Relaxed structures from a DFT study of AlH3F adsorbed on Al-terminated Al3Ti(110)

They can include metastable forms and reference structures, such as a clean host or a free molecule. Learned potentials proposed many of the starting structures, and made any amorphous part.

A slab (Al67FH3Ti18), relaxed in rev-vdW-DF2 with the first 48 atoms held:
89
Lattice="10.842 0 0 -2.7105 12.9145 0 0 0 25" pbc="T T F"
Al 1.355 2.152 6
Al 4.066 2.152 6
Al 6.776 2.152 6
Al 9.487 2.152 6
Al -1.355 6.457 6
Al 1.355 6.457 6
Al 4.066 6.457 6
Al 6.776 6.457 6
Al -1.355 10.762 6
Al 1.355 10.762 6
Al 4.066 10.762 6
Al 6.776 10.762 6
Al 0 0 7.355
Ti 2.711 0 7.355
Al 5.421 0 7.355
Ti 8.132 0 7.355
Ti 0 4.305 7.355
Al 2.71 4.305 7.355
Ti 5.421 4.305 7.355
Al 8.132 4.305 7.355
Al 0 8.61 7.355
Ti 2.711 8.61 7.355
Al 5.421 8.61 7.355
Ti 8.131 8.61 7.355
Al 1.355 2.152 8.71
Al 4.066 2.152 8.71
Al 6.776 2.152 8.71
Al 9.487 2.152 8.71
Al -1.355 6.457 8.71
Al 1.355 6.457 8.71
Al 4.066 6.457 8.71
Al 6.776 6.457 8.71
Al -1.355 10.762 8.71
Al 1.355 10.762 8.71
Al 4.066 10.762 8.71
Al 6.776 10.762 8.71
Ti 0 0 10.066
Al 2.711 0 10.066
Ti 5.421 0 10.066
Al 8.132 0 10.066
Al 0 4.305 10.066
Ti 2.71 4.305 10.066
Al 5.421 4.305 10.066
Ti 8.132 4.305 10.066
Ti 0 8.61 10.066
Al 2.711 8.61 10.066
Ti 5.421 8.61 10.066
Al 8.131 8.61 10.066
Al 9.488 2.148 11.406
Al 1.351 2.151 11.406
Al 4.063 2.155 11.41
Al 6.776 2.151 11.405
Al 6.779 6.448 11.386
Al -1.354 6.46 11.38
Al 1.355 6.468 11.401
Al 4.069 6.459 11.418
Al -1.355 10.761 11.408
Al 1.353 10.764 11.396
Al 4.069 10.756 11.396
Al 6.775 10.765 11.404
Ti 2.697 0.01 12.783
Ti 8.129 0.004 12.782
Ti -0.012 4.3 12.759
Ti 5.432 4.298 12.774
Ti 8.134 8.609 12.779
Al 5.404 0.043 12.95
Al 8.134 4.274 12.942
Ti 2.735 8.614 12.878
Al 5.457 8.558 12.866
Al 10.833 0.004 12.973
Al 2.711 4.324 12.977
Al -0.002 8.593 12.974
Al 6.809 6.427 14.022
Al 9.444 6.441 14.014
Al 1.308 10.824 14.038
Al 4.063 10.845 14.013
Al 1.346 2.164 14.06
Al 4.061 2.165 14.07
Al 6.772 2.162 14.066
Al 9.487 2.159 14.061
Al 1.259 6.373 14.11
Al 4.156 6.356 14.144
Al 6.762 10.747 14.052
Al -1.374 10.769 14.064
H 3.693 8.936 14.427
Al 2.496 8.093 15.627
H 1.341 6.757 15.809
F 3.899 6.905 15.922
H 2.31 9.012 16.906

A slab (Al67FH3Ti18), relaxed in rev-vdW-DF2 with the first 48 atoms held:
89
Lattice="10.842 0 0 -2.7105 12.9145 0 0 0 25" pbc="T T F"
Al 1.355 2.152 6
Al 4.066 2.152 6
Al 6.776 2.152 6
Al 9.487 2.152 6
Al -1.355 6.457 6
Al 1.355 6.457 6
Al 4.066 6.457 6
Al 6.776 6.457 6
Al -1.355 10.762 6
Al 1.355 10.762 6
Al 4.066 10.762 6
Al 6.776 10.762 6
Al 0 0 7.355
Ti 2.711 0 7.355
Al 5.421 0 7.355
Ti 8.132 0 7.355
Ti 0 4.305 7.355
Al 2.71 4.305 7.355
Ti 5.421 4.305 7.355
Al 8.132 4.305 7.355
Al 0 8.61 7.355
Ti 2.711 8.61 7.355
Al 5.421 8.61 7.355
Ti 8.131 8.61 7.355
Al 1.355 2.152 8.71
Al 4.066 2.152 8.71
Al 6.776 2.152 8.71
Al 9.487 2.152 8.71
Al -1.355 6.457 8.71
Al 1.355 6.457 8.71
Al 4.066 6.457 8.71
Al 6.776 6.457 8.71
Al -1.355 10.762 8.71
Al 1.355 10.762 8.71
Al 4.066 10.762 8.71
Al 6.776 10.762 8.71
Ti 0 0 10.066
Al 2.711 0 10.066
Ti 5.421 0 10.066
Al 8.132 0 10.066
Al 0 4.305 10.066
Ti 2.71 4.305 10.066
Al 5.421 4.305 10.066
Ti 8.132 4.305 10.066
Ti 0 8.61 10.066
Al 2.711 8.61 10.066
Ti 5.421 8.61 10.066
Al 8.131 8.61 10.066
Al 4.06 2.141 11.421
Al 6.769 2.147 11.383
Al 1.349 2.155 11.39
Al 9.48 2.158 11.405
Al -1.352 6.455 11.405
Al 1.36 6.457 11.414
Al 4.071 6.457 11.412
Al 6.779 6.451 11.409
Al -1.365 10.77 11.37
Al 1.35 10.767 11.429
Al 4.059 10.763 11.39
Al 6.772 10.757 11.404
Ti 8.115 0.001 12.774
Ti -0.002 4.314 12.778
Ti 5.429 4.287 12.784
Ti 2.728 8.616 12.794
Ti 8.131 8.595 12.774
Ti -0.058 12.91 12.832
Al 5.396 0 12.929
Al 10.786 0.032 12.87
Al 2.713 4.306 12.991
Al 8.136 4.321 12.955
Al 0.025 8.611 12.988
Al 5.433 8.591 12.967
Al 1.309 2.201 14.021
Al 6.815 2.16 14.02
Al -1.411 10.675 13.957
Al 4.11 10.742 14.028
Al 9.486 2.158 14.062
Al 6.774 6.445 14.065
Al -1.347 6.453 14.061
Al 1.366 6.464 14.072
Al 4.072 6.452 14.07
Al 6.773 10.777 14.053
Al 4.112 2.185 14.164
Al 1.436 10.723 14.171
H -0.808 12.38 14.448
Al 3.07 0.24 15.627
H 4.218 1.548 15.83
F 1.256 11.566 15.88
H 2.092 0.404 16.87

A slab (Al67FH3Ti18), relaxed in rev-vdW-DF2 with the first 48 atoms held:
89
Lattice="10.842 0 0 -2.7105 12.9145 0 0 0 25" pbc="T T F"
Al 1.355 2.152 6
Al 4.066 2.152 6
Al 6.776 2.152 6
Al 9.487 2.152 6
Al -1.355 6.457 6
Al 1.355 6.457 6
Al 4.066 6.457 6
Al 6.776 6.457 6
Al -1.355 10.762 6
Al 1.355 10.762 6
Al 4.066 10.762 6
Al 6.776 10.762 6
Al 0 0 7.355
Ti 2.711 0 7.355
Al 5.421 0 7.355
Ti 8.132 0 7.355
Ti 0 4.305 7.355
Al 2.71 4.305 7.355
Ti 5.421 4.305 7.355
Al 8.132 4.305 7.355
Al 0 8.61 7.355
Ti 2.711 8.61 7.355
Al 5.421 8.61 7.355
Ti 8.131 8.61 7.355
Al 1.355 2.152 8.71
Al 4.066 2.152 8.71
Al 6.776 2.152 8.71
Al 9.487 2.152 8.71
Al -1.355 6.457 8.71
Al 1.355 6.457 8.71
Al 4.066 6.457 8.71
Al 6.776 6.457 8.71
Al -1.355 10.762 8.71
Al 1.355 10.762 8.71
Al 4.066 10.762 8.71
Al 6.776 10.762 8.71
Ti 0 0 10.066
Al 2.711 0 10.066
Ti 5.421 0 10.066
Al 8.132 0 10.066
Al 0 4.305 10.066
Ti 2.71 4.305 10.066
Al 5.421 4.305 10.066
Ti 8.132 4.305 10.066
Ti 0 8.61 10.066
Al 2.711 8.61 10.066
Ti 5.421 8.61 10.066
Al 8.131 8.61 10.066
Al 6.778 2.148 11.411
Al 1.358 2.158 11.408
Al 4.067 2.152 11.413
Al 9.486 2.15 11.411
Al 1.352 6.456 11.383
Al 4.062 6.463 11.433
Al 6.777 6.452 11.381
Al 9.486 6.452 11.405
Al -1.367 10.768 11.38
Al 1.352 10.759 11.432
Al 4.06 10.754 11.418
Al 6.772 10.764 11.386
Ti 2.683 8.604 12.72
Ti 2.691 0.002 12.766
Ti 0 4.311 12.787
Ti 5.427 4.319 12.801
Ti 8.127 8.608 12.757
Ti 5.419 12.889 12.79
Al -0.023 8.649 12.927
Al 5.417 8.601 12.883
Al 10.832 0.016 12.959
Al 8.137 4.287 12.967
Al 2.72 4.35 13.036
Al 2.701 12.831 13.023
Al 6.812 6.443 14.02
Al 1.334 6.523 14.003
Al -1.391 10.77 14.023
Al 6.791 10.752 14.025
Al 1.357 2.148 14.06
Al 4.062 2.139 14.062
Al 6.764 2.134 14.062
Al 9.477 2.143 14.068
Al -1.349 6.465 14.053
Al 4.099 6.534 14.194
Al 4.1 10.664 14.189
Al 1.296 10.762 14.182
Al 2.772 8.775 15.599
F 4.052 7.324 15.848
H 3.975 10.075 15.843
H 1.595 10.503 15.78
H 1.93 8.44 16.909

A slab (Al67FH3Ti18), relaxed in rev-vdW-DF2 with the first 48 atoms held:
89
Lattice="10.842 0 0 -2.7105 12.9145 0 0 0 25" pbc="T T F"
Al 1.355 2.152 6
Al 4.066 2.152 6
Al 6.776 2.152 6
Al 9.487 2.152 6
Al -1.355 6.457 6
Al 1.355 6.457 6
Al 4.066 6.457 6
Al 6.776 6.457 6
Al -1.355 10.762 6
Al 1.355 10.762 6
Al 4.066 10.762 6
Al 6.776 10.762 6
Al 0 0 7.355
Ti 2.711 0 7.355
Al 5.421 0 7.355
Ti 8.132 0 7.355
Ti 0 4.305 7.355
Al 2.71 4.305 7.355
Ti 5.421 4.305 7.355
Al 8.132 4.305 7.355
Al 0 8.61 7.355
Ti 2.711 8.61 7.355
Al 5.421 8.61 7.355
Ti 8.131 8.61 7.355
Al 1.355 2.152 8.71
Al 4.066 2.152 8.71
Al 6.776 2.152 8.71
Al 9.487 2.152 8.71
Al -1.355 6.457 8.71
Al 1.355 6.457 8.71
Al 4.066 6.457 8.71
Al 6.776 6.457 8.71
Al -1.355 10.762 8.71
Al 1.355 10.762 8.71
Al 4.066 10.762 8.71
Al 6.776 10.762 8.71
Ti 0 0 10.066
Al 2.711 0 10.066
Ti 5.421 0 10.066
Al 8.132 0 10.066
Al 0 4.305 10.066
Ti 2.71 4.305 10.066
Al 5.421 4.305 10.066
Ti 8.132 4.305 10.066
Ti 0 8.61 10.066
Al 2.711 8.61 10.066
Ti 5.421 8.61 10.066
Al 8.131 8.61 10.066
Al 6.79 2.146 11.386
Al 9.502 2.131 11.404
Al 1.366 2.157 11.383
Al 4.074 2.164 11.423
Al 4.072 6.447 11.424
Al -1.346 6.47 11.401
Al 1.359 6.457 11.383
Al 6.789 6.463 11.379
Al -1.357 10.766 11.412
Al 1.349 10.759 11.415
Al 4.059 10.762 11.417
Al 6.776 10.764 11.409
Ti 2.704 0.019 12.794
Ti 0.009 4.306 12.783
Ti 5.491 4.315 12.769
Al 8.196 4.262 12.834
Ti 2.699 8.593 12.792
Ti 8.134 8.611 12.78
Ti 5.424 12.902 12.78
Al 2.735 4.307 12.909
Al -0.007 8.623 12.963
Al 5.401 8.652 12.971
Al 2.707 12.895 12.997
Al 8.128 12.897 12.962
Al 1.318 2.145 14.023
Al 6.796 2.095 14.013
Al 1.321 6.464 14.024
Al 6.782 6.557 14.005
Al 9.475 2.152 14.063
H 6.751 4.644 14.105
Al 9.48 6.446 14.052
Al -1.352 10.767 14.069
Al 1.355 10.755 14.075
Al 4.056 10.758 14.082
Al 6.776 10.768 14.072
Al 4.036 2.135 14.178
Al 4.028 6.486 14.183
Al 4.937 4.288 15.433
H 3.908 2.9 15.793
H 3.942 5.711 15.791
F 6.047 4.311 16.698

A slab (Al67FH3Ti18), relaxed in rev-vdW-DF2 with the first 48 atoms held:
89
Lattice="10.842 0 0 -2.7105 12.9145 0 0 0 25" pbc="T T F"
Al 1.355 2.152 6
Al 4.066 2.152 6
Al 6.776 2.152 6
Al 9.487 2.152 6
Al -1.355 6.457 6
Al 1.355 6.457 6
Al 4.066 6.457 6
Al 6.776 6.457 6
Al -1.355 10.762 6
Al 1.355 10.762 6
Al 4.066 10.762 6
Al 6.776 10.762 6
Al 0 0 7.355
Ti 2.711 0 7.355
Al 5.421 0 7.355
Ti 8.132 0 7.355
Ti 0 4.305 7.355
Al 2.71 4.305 7.355
Ti 5.421 4.305 7.355
Al 8.132 4.305 7.355
Al 0 8.61 7.355
Ti 2.711 8.61 7.355
Al 5.421 8.61 7.355
Ti 8.131 8.61 7.355
Al 1.355 2.152 8.71
Al 4.066 2.152 8.71
Al 6.776 2.152 8.71
Al 9.487 2.152 8.71
Al -1.355 6.457 8.71
Al 1.355 6.457 8.71
Al 4.066 6.457 8.71
Al 6.776 6.457 8.71
Al -1.355 10.762 8.71
Al 1.355 10.762 8.71
Al 4.066 10.762 8.71
Al 6.776 10.762 8.71
Ti 0 0 10.066
Al 2.711 0 10.066
Ti 5.421 0 10.066
Al 8.132 0 10.066
Al 0 4.305 10.066
Ti 2.71 4.305 10.066
Al 5.421 4.305 10.066
Ti 8.132 4.305 10.066
Ti 0 8.61 10.066
Al 2.711 8.61 10.066
Ti 5.421 8.61 10.066
Al 8.131 8.61 10.066
Al 9.479 2.143 11.43
Al 1.349 2.152 11.384
Al 4.055 2.164 11.398
Al 6.766 2.159 11.384
Al -1.351 6.46 11.415
Al 1.358 6.452 11.411
Al 4.069 6.459 11.408
Al 6.777 6.463 11.414
Al 1.341 10.741 11.404
Al -1.368 10.764 11.385
Al 4.054 10.756 11.385
Al 6.766 10.769 11.43
Ti 2.698 0.001 12.78
Ti 8.061 0.006 12.79
Ti 0.009 4.288 12.791
Ti 5.418 4.307 12.781
Ti 2.709 8.598 12.778
Ti 8.135 8.631 12.801
Al 2.638 12.871 12.824
Al 10.817 0.008 12.913
Al 2.715 4.314 12.96
Al 8.152 4.343 12.976
Al 0.005 8.591 12.962
Al 5.428 8.614 12.992
Al 4.066 2.137 14.047
Al 1.384 2.155 14.024
Al 6.761 2.255 14.019
Al -1.321 10.749 14.021
Al 4.033 10.713 14.005
H 6.757 0.322 14.082
Al 1.352 6.447 14.067
Al 4.069 6.449 14.064
Al -1.353 6.467 14.079
Al 6.781 6.471 14.075
Al 1.36 10.758 14.065
Al 9.523 2.176 14.193
Al 6.805 10.765 14.18
Al 8.465 0.092 15.528
H 9.548 1.481 15.82
F 6.791 11.535 15.932
H 7.389 0.261 16.693
